Relaxed structures from a DFT study of gaseous Zn(NH2); name: amidozinc

They can include metastable forms and fragments. An ion may have rearranged or come apart. Learned potentials proposed many of the starting structures.

The neutral form of Zn(NH2) (2 H, 1 N and 1 Zn atoms, doublet), relaxed in ωB97X-D3(BJ):
4
pbc="F F F"
Zn 0.088 0.884 -1.369
N -0.245 -0.035 0.237
H -0.241 -1.045 0.144
H 0.398 0.196 0.988

The cation of Zn(NH2) (2 H, 1 N and 1 Zn atoms, charge +1, singlet), relaxed in ωB97X-D3(BJ):
4
pbc="F F F"
Zn 0.11 0.84 -1.316
N -0.28 -0.021 0.248
H -0.243 -1.032 0.109
H 0.413 0.214 0.959

The anion of Zn(NH2) (2 H, 1 N and 1 Zn atoms, charge -1, singlet), relaxed in ωB97X-D3(BJ):
4
pbc="F F F"
Zn 0.164 -1.29 -1.154
N -0.212 0.274 0.042
H -0.482 0.048 0.998
H 0.53 0.968 0.114
